Relaxed point defects in TeCd4Si3Be3O12 (P-43n)

Each is one defect in a periodic cell, named by the atoms that it adds and removes. Nearby atoms may have rearranged, and its site needn't be the most stable one. Unless it was free, the lattice is the bulk crystal's, which may come from another functional.

One O vacancy (Be12Cd16O47Si12Te4, charge +2), loosely relaxed in r2SCAN:
91
Lattice="8.5905 8.5905 0 8.5905 0 -8.5905 0 8.5905 -8.5905" pbc="T T T"
Cd 10.201 10.169 -16.136
Cd 15.564 15.542 -15.499
O 7.398 7.426 -13.382
Si 8.605 6.462 -12.868
Be 6.404 8.594 -12.858
Te 12.935 12.898 -12.938
Be 11.017 8.238 -12.758
Si 8.218 11.047 -12.719
O 9.875 7.336 -12.299
O 7.272 9.902 -12.226
O 11.661 9.124 -11.68
O 9.223 11.645 -11.673
O 8.06 5.571 -11.628
O 5.539 8.045 -11.626
Cd 5.881 5.873 -11.303
Cd 11.459 11.34 -11.291
Be 8.597 4.306 -10.752
Si 4.283 8.588 -10.743
Si 12.903 8.591 -10.728
Be 8.617 12.933 -10.685
Cd 15.574 10.232 -10.228
Cd 10.207 15.607 -10.215
Cd 10.154 7.004 -10.08
O 7.347 3.783 -9.853
O 9.865 4.836 -9.867
O 4.811 9.853 -9.859
O 13.391 9.886 -9.887
Cd 6.976 10.11 -9.932
O 7.367 12.324 -9.858
O 3.756 7.344 -9.837
O 12.34 7.353 -9.84
O 9.856 13.44 -9.847
O 5.589 5.6 -9.126
O 11.584 11.598 -9.131
Si 6.447 4.317 -8.611
Si 10.742 4.313 -8.605
Be 12.899 6.444 -8.592
Be 4.303 6.45 -8.601
Be 4.314 10.745 -8.603
Be 12.871 10.744 -8.613
Si 6.462 12.884 -8.607
Si 10.738 12.884 -8.598
Te 8.631 8.564 -8.466
O 5.526 3.067 -8.122
O 3.073 5.527 -8.09
O 11.636 5.552 -8.061
O 5.585 11.605 -8.085
O 9.836 3.745 -7.363
O 7.315 4.803 -7.32
O 4.787 7.328 -7.311
O 13.431 7.338 -7.333
O 3.753 9.857 -7.34
O 12.394 9.873 -7.317
O 9.87 12.383 -7.315
O 7.346 13.414 -7.348
Cd 6.945 6.97 -6.977
Cd 10.22 10.22 -6.962
Be 8.599 4.304 -6.493
Si 4.267 8.6 -6.444
Si 12.898 8.59 -6.437
Be 8.597 12.899 -6.437
Cd 5.714 2.708 -5.997
Cd 2.698 5.822 -5.962
Cd 11.277 5.915 -5.889
Cd 5.918 11.275 -5.892
O 8.058 2.963 -5.597
O 9.113 5.517 -5.565
O 0.531 5.594 -5.552
O 2.957 8.082 -5.589
O 11.633 8.07 -5.558
O 8.073 11.643 -5.554
O 5.563 0.544 -5.536
O 5.502 9.118 -5.528
O 7.318 7.312 -4.82
O 9.852 9.851 -4.818
Te 4.303 4.317 -4.283
Si 8.584 6.421 -4.314
Be 6.442 8.587 -4.297
Be 10.728 8.585 -4.3
Si 8.592 10.743 -4.299
O 9.843 7.306 -3.787
O 7.324 9.855 -3.79
O 8.051 5.484 -3.082
O 3.018 0.522 -3.031
O 0.527 3.036 -3.032
O 5.559 8.056 -3.027
Cd 2.694 2.693 -2.738
Cd 5.905 5.908 -2.699
O 5.556 5.537 -0.55
O 3.003 3.007 -0.526
Te 8.455 8.491 -0.079

One O vacancy (Be12Cd16O47Si12Te4, charge +1, atomic moments summing to 0.5 μB), loosely relaxed in r2SCAN:
91
Lattice="8.5905 8.5905 0 8.5905 0 -8.5905 0 8.5905 -8.5905" pbc="T T T"
Te 8.632 8.623 -17.125
Cd 15.589 15.571 -15.608
Cd 10.156 10.216 -15.384
O 7.356 7.332 -13.431
Si 8.595 6.429 -12.884
Be 6.451 8.573 -12.906
Si 8.512 10.837 -12.92
Te 12.916 12.895 -12.928
Be 10.983 8.257 -12.746
O 7.398 9.818 -12.371
O 9.847 7.33 -12.307
O 11.663 9.118 -11.662
O 9.198 11.631 -11.7
O 8.053 5.554 -11.628
O 5.574 8.079 -11.628
Cd 5.878 5.893 -11.313
Cd 11.387 11.336 -11.302
Si 4.294 8.595 -10.753
Be 8.598 12.9 -10.75
Be 8.576 4.288 -10.741
Si 12.91 8.589 -10.715
Cd 6.971 10.154 -10.17
Cd 15.623 10.182 -10.172
Cd 10.173 15.609 -10.177
Cd 10.143 6.972 -10.071
O 7.311 3.763 -9.864
O 3.756 7.33 -9.881
O 13.426 9.865 -9.858
O 7.34 12.332 -9.881
O 9.845 13.417 -9.871
O 9.827 4.812 -9.835
O 12.333 7.345 -9.841
O 4.816 9.837 -9.835
O 5.556 5.585 -9.146
O 11.61 11.61 -9.143
Si 6.434 4.322 -8.613
Si 10.732 4.281 -8.587
Be 12.885 6.431 -8.593
Be 4.287 6.455 -8.624
Te 8.572 8.623 -8.556
Be 4.277 10.742 -8.588
Be 12.886 10.748 -8.599
Si 6.452 12.87 -8.611
Si 10.73 12.877 -8.616
O 5.528 3.079 -8.073
O 3.04 5.545 -8.108
O 11.614 5.553 -8.067
O 5.566 11.611 -8.07
O 7.335 4.873 -7.371
O 7.352 13.411 -7.362
O 9.843 3.759 -7.32
O 4.778 7.343 -7.332
O 13.423 7.329 -7.339
O 3.715 9.873 -7.306
O 12.371 9.858 -7.33
O 9.865 12.361 -7.336
Cd 6.962 7.024 -7.001
Cd 10.197 10.188 -6.986
Be 8.577 4.353 -6.488
Be 8.595 12.882 -6.45
Si 4.266 8.606 -6.448
Si 12.892 8.586 -6.448
Cd 2.706 5.818 -5.969
Cd 5.773 2.708 -5.928
Cd 11.288 5.899 -5.896
Cd 5.9 11.285 -5.898
O 5.562 0.532 -5.556
O 7.979 3.093 -5.588
O 9.118 5.576 -5.573
O 2.968 8.075 -5.57
O 11.628 8.062 -5.564
O 8.059 11.629 -5.559
O 0.553 5.553 -5.549
O 5.504 9.117 -5.529
O 7.323 7.34 -4.834
O 9.839 9.846 -4.831
Te 4.265 4.321 -4.275
Si 8.587 6.456 -4.308
Be 6.436 8.59 -4.287
Be 10.736 8.594 -4.302
Si 8.583 10.736 -4.298
O 9.841 7.338 -3.758
O 7.319 9.853 -3.764
O 3.049 0.545 -3.06
O 8.057 5.534 -3.068
O 0.522 3.033 -3.038
O 5.56 8.043 -3.02
Cd 2.679 2.695 -2.695
Cd 5.903 5.878 -2.705
O 3.039 3.041 -0.539
O 5.552 5.536 -0.545

One Te vacancy (Be12Cd16O48Si12Te3, charge +2), loosely relaxed in r2SCAN:
91
Lattice="8.5905 8.5905 0 8.5905 0 -8.5905 0 8.5905 -8.5905" pbc="T T T"
Cd 10.513 10.509 -15.266
Cd 15.262 15.259 -15.266
O 7.388 7.38 -13.391
O 9.801 9.797 -13.392
Si 8.628 6.439 -12.879
Be 6.44 8.621 -12.876
Be 10.748 8.556 -12.878
Si 8.559 10.738 -12.881
Te 12.893 12.881 -12.887
O 9.895 7.295 -12.343
O 7.293 9.881 -12.341
O 8.058 5.534 -11.651
O 9.128 11.641 -11.65
O 5.54 8.052 -11.647
O 11.648 9.125 -11.649
Cd 5.914 5.907 -11.277
Cd 11.274 11.27 -11.277
Be 8.56 12.871 -10.75
Be 8.626 4.305 -10.749
Si 4.309 8.623 -10.745
Si 12.878 8.556 -10.745
Cd 15.263 10.511 -10.52
Cd 10.514 15.254 -10.519
Cd 10.169 7.012 -10.172
Cd 7.018 10.164 -10.17
O 9.885 4.842 -9.895
O 12.34 7.29 -9.887
O 4.847 9.889 -9.888
O 7.301 12.335 -9.895
O 7.383 3.791 -9.804
O 3.798 7.381 -9.804
O 13.389 9.797 -9.805
O 9.802 13.385 -9.805
O 5.541 5.535 -9.133
O 11.646 11.644 -9.131
Si 6.444 4.305 -8.563
Si 10.743 4.303 -8.63
Be 4.312 6.435 -8.562
Be 12.875 6.435 -8.628
Te 8.581 8.586 -8.602
Be 4.312 10.742 -8.628
Be 12.875 10.744 -8.562
Si 6.445 12.874 -8.628
Si 10.742 12.875 -8.563
O 5.575 3.018 -8.078
O 11.644 5.536 -8.063
O 3.022 5.569 -8.076
O 5.542 11.642 -8.061
O 9.802 3.793 -7.388
O 13.389 7.381 -7.387
O 3.797 9.796 -7.387
O 7.385 13.387 -7.388
O 7.302 4.844 -7.298
O 4.849 7.289 -7.303
O 12.34 9.888 -7.304
O 9.885 12.336 -7.297
Cd 7.021 7.016 -7.022
Cd 10.168 10.165 -7.019
Be 8.56 4.307 -6.443
Si 4.31 8.556 -6.447
Si 12.88 8.623 -6.446
Be 8.627 12.872 -6.442
Cd 5.882 2.71 -5.881
Cd 2.719 5.874 -5.88
Cd 11.268 5.914 -5.92
Cd 5.917 11.267 -5.917
O 5.576 0.516 -5.576
O 8.075 3.017 -5.577
O 0.522 5.572 -5.578
O 3.024 8.071 -5.576
O 9.128 5.537 -5.544
O 11.648 8.056 -5.543
O 5.54 9.124 -5.542
O 8.059 11.644 -5.541
O 7.296 7.299 -4.85
O 9.892 9.88 -4.849
Te 4.289 4.293 -4.302
Si 8.56 6.439 -4.312
Be 6.44 8.556 -4.312
Be 10.747 8.622 -4.313
Si 8.626 10.739 -4.311
O 9.802 7.379 -3.799
O 7.385 9.798 -3.799
O 3.022 0.516 -3.023
O 0.522 3.015 -3.023
O 8.074 5.57 -3.026
O 5.573 8.07 -3.024
Cd 2.716 2.71 -2.716
Cd 5.882 5.878 -2.714
O 3.023 3.018 -0.524
O 5.574 5.568 -0.523

One Te vacancy (Be12Cd16O48Si12Te3, charge -2), loosely relaxed in r2SCAN:
91
Lattice="8.5905 8.5905 0 8.5905 0 -8.5905 0 8.5905 -8.5905" pbc="T T T"
Cd 10.158 9.614 -16.066
Cd 15.619 16.16 -16.085
O 7.352 7.35 -13.604
O 9.835 9.828 -13.602
Si 8.544 6.454 -12.951
Be 6.476 8.566 -12.978
Be 10.711 8.611 -12.976
Si 8.642 10.723 -12.949
Te 12.873 12.897 -12.888
O 9.804 7.357 -12.41
O 7.383 9.819 -12.408
O 5.597 8.059 -11.697
O 11.587 9.118 -11.694
O 8.017 5.596 -11.639
O 9.17 11.582 -11.638
Cd 5.84 5.887 -11.298
Cd 11.346 11.289 -11.297
Si 4.37 8.597 -10.76
Si 12.815 8.579 -10.759
Be 8.547 4.244 -10.739
Be 8.639 12.935 -10.738
Cd 10.108 6.933 -10.246
Cd 7.079 10.242 -10.244
O 3.907 7.333 -9.852
O 12.267 7.305 -9.887
O 13.277 9.845 -9.853
O 4.919 9.871 -9.889
O 7.348 3.602 -9.842
O 9.806 4.78 -9.822
O 7.379 12.397 -9.824
O 9.836 13.576 -9.838
Cd 15.585 9.679 -9.54
Cd 10.195 16.088 -9.506
O 5.594 5.487 -9.141
O 11.592 11.691 -9.14
Si 6.476 4.214 -8.621
Si 10.709 4.208 -8.575
Be 4.378 6.428 -8.592
Be 12.822 6.427 -8.607
Te 8.594 8.592 -8.598
Be 4.364 10.75 -8.61
Be 12.81 10.75 -8.592
Si 6.478 12.97 -8.576
Si 10.711 12.963 -8.62
O 5.525 3.007 -8.051
O 11.592 5.485 -8.057
O 3.07 5.58 -8.05
O 5.595 11.692 -8.061
O 9.834 3.594 -7.354
O 7.371 4.777 -7.369
O 13.296 7.341 -7.351
O 3.893 9.838 -7.35
O 9.818 12.398 -7.367
O 7.355 13.581 -7.356
O 4.919 7.301 -7.309
O 12.268 9.877 -7.309
Cd 7.085 6.935 -6.939
Cd 10.103 10.238 -6.94
Be 8.634 4.239 -6.461
Be 8.553 12.937 -6.462
Si 4.372 8.578 -6.443
Si 12.816 8.6 -6.444
Cd 5.892 2.706 -5.886
Cd 2.701 5.886 -5.885
Cd 11.321 5.898 -5.9
Cd 5.868 11.277 -5.906
O 5.516 0.545 -5.593
O 9.152 5.586 -5.571
O 3.083 8.044 -5.589
O 8.035 11.588 -5.57
O 8.023 3.095 -5.51
O 0.573 5.488 -5.51
O 11.592 8.064 -5.51
O 5.598 9.113 -5.51
O 7.377 7.352 -4.781
O 9.811 9.825 -4.781
Te 4.296 4.291 -4.3
Si 8.645 6.451 -4.25
Be 6.48 8.619 -4.214
Be 10.708 8.557 -4.214
Si 8.543 10.726 -4.249
O 9.851 7.331 -3.629
O 7.339 9.845 -3.624
O 0.568 3.109 -3.102
O 8.03 5.478 -3.102
O 3.088 0.546 -3.022
O 5.508 8.044 -3.022
Cd 2.691 2.695 -2.725
Cd 5.907 5.895 -2.723
O 3.071 3.01 -0.568
O 5.526 5.578 -0.567

One Te vacancy (Be12Cd16O48Si12Te3, charge +1, atomic moments summing to 0.3 μB), relaxed in r2SCAN:
91
Lattice="8.5905 8.5905 0 8.5905 0 -8.5905 0 8.5905 -8.5905" pbc="T T T"
Cd 10.206 10.199 -15.572
Cd 15.574 15.567 -15.571
O 7.364 7.357 -13.44
O 9.823 9.819 -13.441
Si 8.604 6.442 -12.892
Be 6.445 8.599 -12.888
Be 10.741 8.577 -12.888
Si 8.583 10.735 -12.893
Te 12.893 12.88 -12.876
O 9.864 7.319 -12.351
O 7.323 9.857 -12.352
O 8.055 5.548 -11.643
O 5.545 8.049 -11.637
O 11.64 9.127 -11.636
O 9.132 11.63 -11.644
Cd 5.894 5.89 -11.297
Cd 11.292 11.289 -11.297
Be 8.611 4.301 -10.745
Si 4.299 8.603 -10.742
Si 12.885 8.572 -10.742
Be 8.579 12.878 -10.744
Cd 15.503 10.271 -10.276
Cd 10.176 7.003 -10.181
Cd 7.005 10.178 -10.185
Cd 10.248 15.523 -10.248
O 9.868 4.833 -9.867
O 12.346 7.312 -9.865
O 4.838 9.864 -9.865
O 7.321 12.345 -9.866
O 7.369 3.754 -9.819
O 3.753 7.363 -9.821
O 13.429 9.812 -9.819
O 9.82 13.427 -9.821
O 5.553 5.543 -9.133
O 11.634 11.635 -9.134
Si 6.447 4.297 -8.579
Si 10.741 4.29 -8.604
Be 4.303 6.44 -8.58
Be 12.886 6.438 -8.605
Te 8.597 8.585 -8.596
Be 4.301 10.739 -8.605
Be 12.882 10.738 -8.578
Si 6.447 12.887 -8.605
Si 10.74 12.882 -8.581
O 5.566 3.025 -8.067
O 11.638 5.537 -8.052
O 3.031 5.561 -8.064
O 5.55 11.64 -8.054
O 9.822 3.74 -7.367
O 13.442 7.359 -7.366
O 3.747 9.818 -7.365
O 7.366 13.436 -7.367
O 7.323 4.837 -7.319
O 4.838 7.318 -7.322
O 12.349 9.859 -7.321
O 9.864 12.342 -7.321
Cd 7.009 7.008 -7.013
Cd 10.179 10.172 -7.014
Be 8.583 4.296 -6.445
Si 4.296 8.579 -6.448
Si 12.892 8.597 -6.447
Be 8.604 12.881 -6.445
Cd 5.884 2.707 -5.884
Cd 2.714 5.878 -5.882
Cd 11.298 5.884 -5.892
Cd 5.889 11.293 -5.894
O 5.57 0.529 -5.568
O 8.061 3.026 -5.569
O 0.536 5.559 -5.568
O 11.645 8.045 -5.552
O 3.029 8.057 -5.565
O 5.545 9.13 -5.553
O 9.136 5.546 -5.546
O 8.052 11.631 -5.548
O 7.319 7.314 -4.842
O 9.871 9.863 -4.843
Te 4.295 4.297 -4.298
Si 8.581 6.441 -4.301
Be 6.442 8.572 -4.308
Be 10.746 8.602 -4.306
Si 8.609 10.736 -4.304
O 9.819 7.364 -3.754
O 7.371 9.812 -3.76
O 3.029 0.529 -3.031
O 0.531 3.025 -3.031
O 8.064 5.562 -3.029
O 5.567 8.06 -3.031
Cd 2.714 2.71 -2.714
Cd 5.883 5.877 -2.715
O 3.03 3.022 -0.537
O 5.568 5.565 -0.537

One Te vacancy (Be12Cd16O48Si12Te3, charge -1, atomic moments summing to 0.5 μB), loosely relaxed in r2SCAN:
91
Lattice="8.5905 8.5905 0 8.5905 0 -8.5905 0 8.5905 -8.5905" pbc="T T T"
Cd 10.081 9.817 -15.931
Cd 15.698 15.946 -15.933
O 7.348 7.339 -13.567
O 9.837 9.837 -13.567
Si 8.561 6.449 -12.932
Be 6.466 8.57 -12.948
Be 10.721 8.606 -12.947
Si 8.625 10.728 -12.932
Te 12.891 12.898 -12.914
O 9.813 7.357 -12.39
O 7.374 9.819 -12.388
O 5.576 8.051 -11.668
O 11.609 9.124 -11.667
O 8.032 5.583 -11.636
O 9.154 11.595 -11.636
Cd 5.863 5.887 -11.295
Cd 11.322 11.287 -11.292
Be 8.564 4.262 -10.739
Si 4.338 8.595 -10.748
Si 12.848 8.582 -10.748
Be 8.622 12.915 -10.739
Cd 10.135 6.957 -10.226
Cd 7.053 10.218 -10.224
O 12.3 7.314 -9.871
O 4.888 9.863 -9.873
O 7.342 3.636 -9.85
O 9.814 4.799 -9.818
O 3.816 7.348 -9.841
O 13.368 9.83 -9.841
Cd 15.678 9.851 -9.833
O 7.371 12.377 -9.82
O 9.843 13.543 -9.847
Cd 10.097 15.917 -9.826
O 5.579 5.511 -9.138
O 11.607 11.667 -9.136
Si 6.467 4.242 -8.614
Si 10.721 4.235 -8.576
Be 4.336 6.436 -8.592
Be 12.854 6.434 -8.601
Te 8.586 8.598 -8.607
Be 4.333 10.743 -8.602
Be 12.851 10.741 -8.591
Si 6.466 12.942 -8.577
Si 10.719 12.936 -8.613
O 5.54 3.021 -8.049
O 11.611 5.503 -8.046
O 3.056 5.567 -8.049
O 5.576 11.674 -8.047
O 7.374 4.798 -7.369
O 13.386 7.348 -7.357
O 3.803 9.829 -7.357
O 9.814 12.379 -7.368
O 9.843 3.62 -7.346
O 4.883 7.316 -7.318
O 12.304 9.861 -7.318
O 7.345 13.557 -7.347
Cd 7.047 6.955 -6.959
Cd 10.139 10.22 -6.959
Be 8.624 4.257 -6.453
Be 8.564 12.92 -6.453
Si 4.334 8.586 -6.446
Si 12.854 8.591 -6.446
Cd 5.892 2.702 -5.889
Cd 2.703 5.888 -5.89
Cd 11.324 5.882 -5.889
Cd 5.863 11.295 -5.889
O 5.537 0.543 -5.577
O 9.154 5.579 -5.556
O 3.061 8.045 -5.576
O 8.032 11.599 -5.556
O 8.029 3.08 -5.524
O 0.566 5.506 -5.524
O 11.616 8.047 -5.527
O 5.573 9.129 -5.528
O 7.378 7.362 -4.799
O 9.809 9.816 -4.799
Te 4.304 4.295 -4.307
Si 8.628 6.448 -4.258
Si 8.559 10.73 -4.259
Be 6.464 8.611 -4.242
Be 10.723 8.566 -4.242
O 9.847 7.331 -3.627
O 7.34 9.848 -3.63
O 0.565 3.084 -3.077
O 8.03 5.503 -3.076
O 3.068 0.546 -3.03
O 5.528 8.042 -3.029
Cd 2.702 2.701 -2.717
Cd 5.893 5.887 -2.718
O 3.058 3.018 -0.561
O 5.54 5.569 -0.561

One Te vacancy (Be12Cd16O48Si12Te3, charge -3, atomic moments summing to 0.5 μB), loosely relaxed in r2SCAN:
91
Lattice="8.5905 8.5905 0 8.5905 0 -8.5905 0 8.5905 -8.5905" pbc="T T T"
Cd 15.808 15.909 -16.075
Cd 9.979 9.874 -16.035
O 7.342 7.343 -13.571
O 9.844 9.835 -13.57
Si 8.557 6.463 -12.953
Be 6.46 8.559 -12.956
Be 10.728 8.617 -12.955
Si 8.627 10.714 -12.95
Te 12.889 12.874 -12.933
O 9.812 7.365 -12.4
O 7.377 9.809 -12.393
O 8.037 5.591 -11.661
O 5.575 8.042 -11.654
O 11.603 9.134 -11.654
O 9.151 11.59 -11.663
Cd 5.864 5.864 -11.324
Cd 11.323 11.313 -11.319
Be 8.557 4.267 -10.753
Si 4.305 8.567 -10.752
Si 12.875 8.61 -10.754
Be 8.629 12.913 -10.75
Cd 10.17 6.978 -10.244
Cd 7.015 10.196 -10.237
O 7.347 3.727 -9.856
O 9.841 4.82 -9.855
O 12.328 7.337 -9.868
O 4.856 9.841 -9.87
O 13.386 9.851 -9.855
O 7.342 12.356 -9.861
O 3.79 7.335 -9.843
O 9.833 13.448 -9.846
O 5.585 5.559 -9.154
O 11.601 11.62 -9.15
Cd 15.702 9.757 -9.074
Cd 10.083 16.014 -8.974
Si 6.464 4.283 -8.636
Si 10.726 4.272 -8.589
Be 4.329 6.443 -8.628
Be 12.871 6.443 -8.592
Te 8.586 8.597 -8.595
Be 4.317 10.734 -8.592
Be 12.859 10.736 -8.63
Si 6.462 12.905 -8.592
Si 10.72 12.893 -8.629
O 5.507 3.077 -8.071
O 3.09 5.507 -8.065
O 11.598 5.547 -8.053
O 5.59 11.63 -8.058
O 9.836 3.69 -7.363
O 7.331 4.814 -7.353
O 7.352 13.483 -7.366
O 4.844 7.322 -7.342
O 13.403 7.323 -7.346
O 3.796 9.858 -7.339
O 12.349 9.855 -7.347
O 9.856 12.359 -7.345
Cd 7.011 6.978 -6.969
Cd 10.182 10.194 -6.97
Be 8.605 4.264 -6.468
Si 4.309 8.597 -6.462
Si 12.888 8.582 -6.468
Be 8.578 12.908 -6.465
Cd 5.879 2.706 -5.914
Cd 2.712 5.885 -5.906
Cd 11.273 5.921 -5.876
Cd 5.901 11.267 -5.881
O 9.115 5.547 -5.584
O 11.616 8.077 -5.581
O 5.581 9.106 -5.577
O 8.059 11.624 -5.578
O 5.515 0.558 -5.545
O 8.022 3.063 -5.543
O 0.571 5.514 -5.538
O 3.092 8.031 -5.538
O 7.325 7.304 -4.814
O 9.859 9.873 -4.816
Te 4.302 4.3 -4.294
Si 8.625 6.446 -4.288
Be 6.471 8.613 -4.265
Be 10.718 8.566 -4.27
Si 8.559 10.729 -4.284
O 9.856 7.336 -3.802
O 7.339 9.833 -3.776
O 3.091 0.548 -3.078
O 0.553 3.098 -3.102
O 8.046 5.492 -3.1
O 5.501 8.039 -3.078
Cd 2.673 2.674 -2.714
Cd 5.924 5.912 -2.717
O 3.084 3.067 -0.563
O 5.513 5.52 -0.566

One Cd vacancy (Be12Cd15O48Si12Te4, charge -2), loosely relaxed in r2SCAN:
91
Lattice="8.5905 8.5905 0 8.5905 0 -8.5905 0 8.5905 -8.5905" pbc="T T T"
Te 8.871 8.864 -16.899
Cd 15.698 15.713 -15.71
O 7.337 7.329 -13.449
O 9.864 9.849 -13.294
Si 8.581 6.432 -12.894
Be 6.44 8.581 -12.896
Be 10.73 8.609 -12.914
Si 8.605 10.731 -12.902
Te 12.863 12.859 -12.916
O 9.853 7.3 -12.357
O 7.305 9.86 -12.371
O 8.031 5.547 -11.634
O 5.547 8.032 -11.633
O 11.669 9.097 -11.618
O 9.073 11.661 -11.622
Cd 11.23 11.245 -11.389
Cd 5.859 5.861 -11.319
Be 8.58 4.285 -10.74
Si 4.285 8.581 -10.749
Si 12.923 8.592 -10.724
Be 8.586 12.913 -10.736
Cd 10.217 6.97 -10.196
Cd 6.983 10.218 -10.21
Cd 15.71 10.061 -10.073
Cd 10.06 15.699 -10.058
O 9.858 4.81 -9.875
O 3.73 7.337 -9.853
O 4.823 9.852 -9.881
O 9.845 13.463 -9.852
O 7.326 3.732 -9.844
O 12.368 7.349 -9.83
O 13.476 9.841 -9.838
O 7.35 12.369 -9.833
O 11.597 11.601 -9.174
O 5.545 5.545 -9.149
Si 6.432 4.286 -8.599
Si 10.73 4.279 -8.577
Be 4.284 6.441 -8.6
Be 12.912 6.446 -8.595
Te 8.561 8.563 -8.622
Be 4.269 10.731 -8.573
Be 12.877 10.73 -8.614
Si 6.457 12.925 -8.59
Si 10.729 12.872 -8.619
O 5.51 3.054 -8.051
O 3.05 5.51 -8.058
O 11.661 5.558 -8.11
O 5.565 11.668 -8.088
O 12.326 9.812 -7.359
O 9.822 12.328 -7.368
O 9.852 3.892 -7.314
O 7.301 4.826 -7.329
O 4.811 7.307 -7.323
O 13.462 7.329 -7.335
O 3.892 9.868 -7.329
O 7.343 13.479 -7.341
Cd 6.971 6.986 -6.963
Cd 10.158 10.159 -7.021
Si 12.87 8.562 -6.451
Be 8.565 12.877 -6.452
Be 8.608 4.269 -6.45
Si 4.28 8.605 -6.45
Cd 11.243 5.792 -5.952
Cd 5.92 2.681 -5.898
Cd 2.689 5.922 -5.908
Cd 5.79 11.229 -5.938
O 11.598 8.007 -5.585
O 8.006 11.596 -5.582
O 5.507 0.532 -5.536
O 8.032 3.065 -5.524
O 0.536 5.51 -5.536
O 9.094 5.567 -5.513
O 3.066 8.033 -5.528
O 5.559 9.073 -5.518
O 9.811 9.821 -4.853
O 7.35 7.353 -4.812
Te 4.263 4.261 -4.332
Si 8.592 6.459 -4.257
Be 6.445 8.587 -4.267
Be 10.729 8.566 -4.304
Si 8.561 10.731 -4.31
O 9.842 7.343 -3.702
O 7.328 9.847 -3.719
O 3.055 0.54 -3.082
O 0.533 3.054 -3.083
O 8.027 5.587 -3.003
O 5.588 8.027 -3.003
Cd 2.683 2.693 -2.672
Cd 5.847 5.848 -2.743
O 3.063 3.066 -0.56
O 5.586 5.589 -0.564

One Cd vacancy (Be12Cd15O48Si12Te4, charge -1, atomic moments summing to 0.6 μB), loosely relaxed in r2SCAN:
91
Lattice="8.5905 8.5905 0 8.5905 0 -8.5905 0 8.5905 -8.5905" pbc="T T T"
Te 8.709 8.703 -17.06
Cd 15.607 15.619 -15.56
O 7.356 7.346 -13.411
O 9.841 9.827 -13.327
Si 8.604 6.435 -12.877
Be 6.444 8.601 -12.88
Be 10.73 8.606 -12.915
Si 8.6 10.73 -12.912
Te 12.887 12.888 -12.89
O 7.298 9.876 -12.363
O 9.874 7.296 -12.345
O 8.042 5.546 -11.63
O 5.552 8.042 -11.633
O 11.671 9.106 -11.626
O 9.085 11.662 -11.639
Cd 11.235 11.25 -11.383
Cd 5.873 5.873 -11.307
Be 8.6 4.3 -10.737
Si 4.305 8.604 -10.746
Si 12.914 8.583 -10.728
Be 8.579 12.904 -10.744
Cd 10.207 6.979 -10.177
Cd 7.006 10.205 -10.198
Cd 15.619 10.209 -10.161
Cd 10.211 15.608 -10.151
O 9.875 4.816 -9.88
O 4.837 9.875 -9.885
O 7.344 3.77 -9.826
O 12.363 7.34 -9.835
O 3.77 7.357 -9.836
O 13.466 9.831 -9.828
O 7.345 12.363 -9.841
O 9.834 13.451 -9.841
O 11.608 11.61 -9.168
O 5.545 5.55 -9.139
Si 6.435 4.304 -8.578
Si 10.73 4.268 -8.579
Be 4.3 6.445 -8.58
Be 12.905 6.438 -8.601
Te 8.559 8.578 -8.626
Be 4.266 10.732 -8.577
Be 12.877 10.735 -8.603
Si 6.454 12.915 -8.598
Si 10.733 12.869 -8.608
O 5.533 3.044 -8.061
O 3.036 5.532 -8.072
O 11.663 5.541 -8.095
O 5.555 11.673 -8.076
O 3.855 9.845 -7.352
O 9.835 12.332 -7.353
O 7.353 13.468 -7.35
O 9.829 3.854 -7.335
O 7.297 4.838 -7.309
O 4.818 7.301 -7.306
O 13.451 7.338 -7.345
O 12.331 9.827 -7.346
Cd 6.98 7.005 -6.972
Cd 10.156 10.157 -7.022
Si 4.27 8.602 -6.452
Be 8.604 4.267 -6.449
Si 12.868 8.573 -6.448
Be 8.578 12.876 -6.446
Cd 5.91 2.692 -5.884
Cd 11.246 5.798 -5.946
Cd 2.703 5.913 -5.899
Cd 5.796 11.237 -5.93
O 5.529 0.519 -5.552
O 11.607 8.014 -5.575
O 8.012 11.608 -5.572
O 8.025 3.058 -5.536
O 0.528 5.533 -5.546
O 9.102 5.557 -5.512
O 3.055 8.028 -5.533
O 5.542 9.087 -5.519
O 7.342 7.35 -4.817
O 9.824 9.832 -4.848
Te 4.26 4.253 -4.336
Si 8.582 6.455 -4.266
Be 6.436 8.582 -4.276
Be 10.734 8.578 -4.304
Si 8.571 10.734 -4.312
O 9.832 7.352 -3.714
O 7.334 9.84 -3.73
O 3.047 0.53 -3.06
O 0.52 3.039 -3.061
O 8.032 5.594 -2.997
O 5.593 8.033 -2.997
Cd 2.694 2.706 -2.682
Cd 5.841 5.842 -2.75
O 3.057 3.054 -0.565
O 5.596 5.597 -0.557
